Relaxed structures: Pm-3n Nb3Te(100) on Pnma GeSe(001)

3 cells of Nb3Te(100) on 2 of GeSe(001), with [011] along [010]; the film is strained by +1.9% and −2.1% in the plane and +0.3% along its normal. The learned potential PET-MAD placed the film on the substrate, for up to three pairs of terminations. DFT then relaxed up to 6 Å on each side of the interface, with the rest of the substrate held and the rest of the film rigid, and the same atoms of each slab alone.

The interface (40 Ge, 45 Nb, 40 Se and 15 Te atoms), relaxed in r2SCAN+rVV10:
140
Lattice="-7.5709 0 0 -3.7854 -10.9043 0 0 0 50.4" pbc="T T F"
Ge -8.517 -10.392 7.194
Ge -4.731 -10.392 7.194
Se -4.735 -1.708 8.475
Se -0.949 -1.708 8.475
Se -10.409 -9.37 8.554
Se -6.623 -9.37 8.554
Ge -6.627 -6.803 9.019
Ge -2.842 -6.803 9.019
Ge -6.628 -1.326 10.155
Ge -2.843 -1.326 10.155
Se -8.52 -7.095 10.688
Se -4.734 -7.095 10.688
Se -6.623 -3.816 10.769
Se -2.838 -3.816 10.769
Ge -8.517 -9.614 11.34
Ge -4.731 -9.614 11.34
Ge -8.515 -4.086 12.464
Ge -4.73 -4.086 12.464
Se -10.41 -9.292 13.026
Se -6.625 -9.292 13.026
Se -4.732 -1.612 13.129
Se -0.946 -1.612 13.129
Ge -6.625 -6.796 13.609
Ge -2.839 -6.796 13.609
Ge -6.624 -1.344 14.832
Ge -2.839 -1.344 14.832
Se -8.517 -7.064 15.312
Se -4.732 -7.064 15.312
Se -6.625 -3.84 15.415
Se -2.839 -3.84 15.415
Ge -8.517 -9.56 15.895
Ge -4.732 -9.56 15.895
Ge -8.517 -4.108 17.117
Ge -4.732 -4.108 17.117
Se -10.41 -9.292 17.597
Se -6.625 -9.292 17.597
Se -4.732 -1.612 17.7
Se -0.946 -1.612 17.7
Ge -6.625 -6.796 18.18
Ge -2.839 -6.796 18.18
Ge -6.624 -1.344 19.403
Ge -2.839 -1.344 19.403
Se -8.517 -7.064 19.883
Se -4.732 -7.064 19.883
Se -6.625 -3.84 19.986
Se -2.839 -3.84 19.986
Ge -8.517 -9.56 20.466
Ge -4.732 -9.56 20.466
Ge -8.517 -4.108 21.688
Ge -4.732 -4.108 21.688
Se -10.41 -9.292 22.168
Se -6.625 -9.292 22.168
Se -4.732 -1.612 22.272
Se -0.946 -1.612 22.272
Ge -6.625 -6.796 22.751
Ge -2.839 -6.796 22.751
Ge -6.624 -1.344 23.974
Ge -2.839 -1.344 23.974
Se -8.517 -7.064 24.454
Se -4.732 -7.064 24.454
Se -6.693 -3.849 24.558
Se -2.9 -3.825 24.568
Ge -4.627 -9.567 25.217
Ge -8.525 -9.498 25.197
Ge -8.582 -4.162 26.25
Ge -4.83 -4.197 26.277
Se -6.543 -8.905 26.725
Se -10.324 -8.761 26.834
Se -1.122 -1.655 26.853
Se -4.99 -1.688 27.16
Ge -2.907 -1.819 28.641
Ge -6.984 -10.176 28.772
Ge -7.068 -1.411 28.761
Se -8.217 -6.928 28.88
Ge -9.337 -9.2 29.089
Se -5.117 -4.974 29.423
Ge -6.964 -3.584 30.102
Se -5.162 -8.765 30.174
Ge -9.075 -5.101 30.241
Se -4.886 -1.19 30.548
Nb -10.743 -10.421 31.025
Nb -3.357 -3.372 30.973
Nb -6.74 -6.688 31.07
Te -8.794 -8.625 32.381
Te -1.28 -1.385 32.365
Nb -5.985 -9.515 32.591
Nb -4.049 -7.792 32.589
Te -4.979 -5.058 32.601
Nb -7.826 -4.176 32.587
Nb -6.028 -2.321 32.592
Nb -2.209 -5.914 32.691
Nb -4.04 -0.456 32.774
Nb -10.7 -10.49 33.794
Nb -6.943 -6.839 33.831
Nb -3.123 -3.188 33.806
Nb -7.868 -9.54 35.136
Nb -9.772 -7.791 35.127
Nb -7.877 -2.28 35.103
Nb -2.183 -0.509 35.141
Te -5.036 -8.673 35.163
Nb -4.074 -5.926 35.185
Te -8.821 -5.026 35.2
Nb -6.006 -4.144 35.153
Te -5.044 -1.408 35.203
Nb -10.719 -10.478 36.445
Nb -6.926 -6.859 36.461
Nb -3.133 -3.204 36.46
Nb -5.989 -9.566 37.782
Te -8.82 -8.667 37.781
Nb -4.079 -7.769 37.784
Nb -2.204 -5.931 37.782
Te -5.034 -5.033 37.781
Nb -7.864 -4.134 37.784
Nb -5.989 -2.296 37.782
Te -1.249 -1.398 37.781
Nb -4.079 -0.5 37.784
Nb -10.712 -10.485 39.129
Nb -6.926 -6.85 39.129
Nb -3.141 -3.215 39.129
Te -5.035 -8.669 40.313
Te -8.821 -5.034 40.313
Te -5.035 -1.399 40.313
Nb -7.869 -9.564 40.441
Nb -9.773 -7.772 40.443
Nb -4.083 -5.929 40.441
Nb -5.987 -4.137 40.443
Nb -7.869 -2.294 40.441
Nb -2.202 -0.503 40.443
Nb -10.714 -10.488 41.829
Nb -6.929 -6.853 41.829
Nb -3.144 -3.218 41.829
Nb -5.929 -9.536 42.827
Nb -4.133 -7.797 42.824
Nb -2.144 -5.901 42.827
Nb -7.918 -4.163 42.824
Nb -5.929 -2.266 42.827
Nb -4.133 -0.528 42.824
Te -8.825 -8.671 43.207
Te -5.04 -5.036 43.207
Te -1.254 -1.401 43.207

The strained slab of Pm-3n Nb3Te(100) alone (45 Nb and 15 Te atoms), relaxed in r2SCAN+rVV10:
60
Lattice="-7.5709 0 0 -3.7854 -10.9043 0 0 0 25.6" pbc="T T F"
Nb -10.702 -10.499 6.884
Nb -6.929 -6.851 6.885
Nb -3.129 -3.232 6.886
Te -8.799 -8.693 7.905
Te -5.014 -5.058 7.906
Te -1.23 -1.422 7.906
Nb -5.958 -9.546 8.112
Nb -4.077 -7.84 8.107
Nb -2.172 -5.911 8.113
Nb -7.863 -4.205 8.108
Nb -5.958 -2.276 8.11
Nb -4.078 -0.57 8.109
Nb -10.697 -10.508 9.35
Nb -6.912 -6.872 9.35
Nb -3.127 -3.238 9.351
Nb -7.856 -9.575 10.634
Nb -9.754 -7.805 10.633
Nb -4.07 -5.94 10.635
Nb -5.969 -4.171 10.634
Nb -7.855 -2.305 10.635
Nb -2.183 -0.535 10.633
Te -5.018 -8.69 10.693
Te -8.803 -5.056 10.694
Te -5.018 -1.421 10.693
Nb -10.697 -10.508 11.989
Nb -6.912 -6.873 11.989
Nb -3.126 -3.239 11.989
Nb -5.974 -9.589 13.289
Te -8.805 -8.691 13.288
Nb -4.064 -7.793 13.291
Nb -2.189 -5.954 13.289
Te -5.019 -5.056 13.288
Nb -7.849 -4.158 13.291
Nb -5.974 -2.319 13.289
Te -1.234 -1.421 13.288
Nb -4.064 -0.523 13.291
Nb -10.697 -10.508 14.636
Nb -6.911 -6.874 14.636
Nb -3.126 -3.239 14.636
Te -5.02 -8.692 15.82
Te -8.806 -5.057 15.82
Te -5.02 -1.423 15.82
Nb -7.853 -9.587 15.948
Nb -9.757 -7.796 15.95
Nb -4.068 -5.952 15.948
Nb -5.972 -4.161 15.95
Nb -7.853 -2.318 15.948
Nb -2.187 -0.526 15.95
Nb -10.699 -10.511 17.335
Nb -6.914 -6.876 17.335
Nb -3.128 -3.241 17.335
Nb -5.914 -9.559 18.333
Nb -4.117 -7.821 18.331
Nb -2.129 -5.925 18.333
Nb -7.903 -4.186 18.331
Nb -5.914 -2.29 18.333
Nb -4.117 -0.551 18.331
Te -8.81 -8.695 18.714
Te -5.025 -5.06 18.714
Te -1.239 -1.425 18.714

The interface (40 Ge, 45 Nb, 40 Se and 15 Te atoms), relaxed in r2SCAN+rVV10:
140
Lattice="-7.5709 0 0 -3.7854 -10.9043 0 0 0 50.4" pbc="T T F"
Ge -8.517 -10.392 7.083
Ge -4.731 -10.392 7.083
Se -10.409 -9.37 8.444
Se -6.623 -9.37 8.444
Se -4.735 -1.708 8.364
Se -0.949 -1.708 8.364
Ge -6.627 -6.803 8.909
Ge -2.842 -6.803 8.909
Ge -6.628 -1.326 10.044
Ge -2.843 -1.326 10.044
Se -8.52 -7.095 10.577
Se -4.734 -7.095 10.577
Se -6.623 -3.816 10.658
Se -2.838 -3.816 10.658
Ge -8.517 -9.614 11.229
Ge -4.731 -9.614 11.229
Ge -8.515 -4.086 12.354
Ge -4.73 -4.086 12.354
Se -10.41 -9.292 12.915
Se -6.625 -9.292 12.915
Se -4.732 -1.612 13.019
Se -0.946 -1.612 13.019
Ge -6.625 -6.796 13.498
Ge -2.839 -6.796 13.498
Ge -6.624 -1.344 14.721
Ge -2.839 -1.344 14.721
Se -8.517 -7.064 15.201
Se -4.732 -7.064 15.201
Se -6.625 -3.84 15.304
Se -2.839 -3.84 15.304
Ge -8.517 -9.56 15.784
Ge -4.732 -9.56 15.784
Ge -8.517 -4.108 17.007
Ge -4.732 -4.108 17.007
Se -10.41 -9.292 17.486
Se -6.625 -9.292 17.486
Se -4.732 -1.612 17.59
Se -0.946 -1.612 17.59
Ge -6.625 -6.796 18.07
Ge -2.839 -6.796 18.07
Ge -6.624 -1.344 19.292
Ge -2.839 -1.344 19.292
Se -8.517 -7.064 19.772
Se -4.732 -7.064 19.772
Se -6.625 -3.84 19.875
Se -2.839 -3.84 19.875
Ge -8.517 -9.56 20.355
Ge -4.732 -9.56 20.355
Ge -8.517 -4.108 21.578
Ge -4.732 -4.108 21.578
Se -10.41 -9.292 22.058
Se -6.625 -9.292 22.058
Se -4.732 -1.612 22.161
Se -0.946 -1.612 22.161
Ge -6.625 -6.796 22.641
Ge -2.839 -6.796 22.641
Ge -6.624 -1.344 23.863
Ge -2.839 -1.344 23.863
Se -8.517 -7.064 24.343
Se -4.732 -7.064 24.343
Se -2.874 -3.857 24.474
Se -6.612 -3.846 24.464
Ge -8.456 -9.555 24.854
Ge -4.692 -9.487 24.896
Ge -8.54 -4.098 26.145
Ge -4.737 -4.189 26.21
Se -10.347 -9.285 26.51
Se -6.632 -9.239 26.605
Se -0.923 -1.593 26.604
Se -4.772 -1.735 26.916
Ge -2.503 -6.909 27.445
Ge -2.746 -0.928 28.272
Ge -7.809 -7.901 28.398
Ge -6.767 -1.327 28.486
Se -7.305 -3.811 29.308
Se -3.766 -8.032 29.359
Se -8.63 -9.912 29.507
Se -3.807 -4.761 29.919
Ge -2.119 -2.904 29.866
Ge -6.293 -7.028 30.184
Nb -5.882 -4.807 31.559
Nb -9.741 -8.593 31.657
Nb -4.026 -6.731 31.682
Te -8.697 -5.843 31.733
Te -4.955 -2.04 31.696
Te -4.92 -9.585 31.766
Nb -7.744 -2.955 31.805
Nb -7.731 -10.248 31.873
Nb -2.141 -1.279 31.963
Nb -3.057 -3.97 32.735
Nb -6.806 -7.652 32.835
Nb -6.796 -0.332 32.936
Te -8.736 -9.405 34.343
Nb -3.979 -8.496 34.316
Nb -9.688 -6.672 34.288
Te -4.951 -5.768 34.264
Nb -7.761 -4.867 34.294
Nb -5.888 -3.049 34.322
Nb -3.97 -1.262 34.339
Nb -5.884 -10.293 34.376
Te -1.145 -2.154 34.389
Nb -3.057 -3.987 35.536
Nb -6.82 -7.584 35.557
Nb -6.816 -0.318 35.59
Nb -7.766 -10.314 36.923
Te -4.935 -9.417 36.924
Nb -9.676 -8.518 36.924
Nb -3.98 -6.679 36.923
Te -8.72 -5.782 36.924
Nb -5.891 -4.883 36.924
Nb -7.766 -3.044 36.923
Te -4.935 -2.147 36.924
Nb -2.105 -1.248 36.924
Nb -6.827 -7.598 38.242
Nb -3.042 -3.963 38.242
Nb -6.827 -0.328 38.242
Te -8.722 -9.414 39.505
Te -4.936 -5.779 39.505
Te -1.151 -2.144 39.505
Nb -5.882 -10.308 39.594
Nb -3.989 -8.518 39.594
Nb -9.668 -6.673 39.594
Nb -7.774 -4.884 39.594
Nb -5.882 -3.039 39.594
Nb -3.989 -1.249 39.594
Nb -6.827 -7.596 40.883
Nb -3.042 -3.961 40.883
Nb -6.827 -0.326 40.883
Nb -7.792 -10.276 42.091
Nb -9.649 -8.546 42.094
Nb -4.007 -6.641 42.091
Nb -5.863 -4.911 42.094
Nb -7.792 -3.006 42.091
Nb -2.078 -1.276 42.094
Te -4.936 -9.412 42.367
Te -8.721 -5.777 42.367
Te -4.936 -2.143 42.367
Nb -6.834 -7.597 43.339
Nb -3.048 -3.962 43.339
Nb -6.834 -0.328 43.339

The strained slab of Pm-3n Nb3Te(100) alone (45 Nb and 15 Te atoms), relaxed in r2SCAN+rVV10:
60
Lattice="-7.5709 0 0 -3.7854 -10.9043 0 0 0 25.6" pbc="T T F"
Te -4.925 -9.402 6.896
Te -8.71 -5.767 6.896
Te -4.924 -2.133 6.896
Nb -7.807 -10.274 7.28
Nb -9.614 -8.529 7.28
Nb -4.022 -6.64 7.28
Nb -5.829 -4.894 7.28
Nb -7.807 -3.005 7.28
Nb -2.043 -1.259 7.28
Nb -6.818 -7.585 8.242
Nb -3.032 -3.95 8.242
Nb -6.818 -0.315 8.242
Nb -5.872 -10.291 9.672
Nb -3.978 -8.512 9.673
Nb -9.658 -6.656 9.672
Nb -7.763 -4.878 9.673
Nb -5.872 -3.022 9.672
Nb -3.978 -1.243 9.673
Te -8.71 -9.402 9.753
Te -4.925 -5.767 9.753
Te -1.14 -2.132 9.753
Nb -6.818 -7.585 10.938
Nb -3.032 -3.95 10.938
Nb -6.818 -0.315 10.938
Nb -7.755 -10.3 12.304
Te -4.925 -9.402 12.305
Nb -9.666 -8.504 12.305
Nb -3.97 -6.665 12.304
Te -8.71 -5.768 12.305
Nb -5.88 -4.869 12.305
Nb -7.755 -3.03 12.304
Te -4.925 -2.133 12.305
Nb -2.095 -1.234 12.305
Nb -6.817 -7.583 13.623
Nb -3.032 -3.949 13.623
Nb -6.817 -0.314 13.623
Te -8.711 -9.399 14.886
Te -4.926 -5.765 14.886
Te -1.141 -2.13 14.886
Nb -5.872 -10.294 14.975
Nb -3.979 -8.504 14.975
Nb -9.658 -6.659 14.975
Nb -7.764 -4.87 14.975
Nb -5.872 -3.025 14.975
Nb -3.979 -1.235 14.975
Nb -6.817 -7.582 16.264
Nb -3.031 -3.947 16.264
Nb -6.817 -0.312 16.264
Nb -7.782 -10.262 17.473
Nb -9.638 -8.532 17.475
Nb -3.996 -6.627 17.473
Nb -5.853 -4.897 17.475
Nb -7.782 -2.992 17.473
Nb -2.067 -1.262 17.475
Te -4.926 -9.398 17.748
Te -8.711 -5.763 17.748
Te -4.926 -2.128 17.748
Nb -6.823 -7.583 18.72
Nb -3.038 -3.948 18.72
Nb -6.823 -0.314 18.72
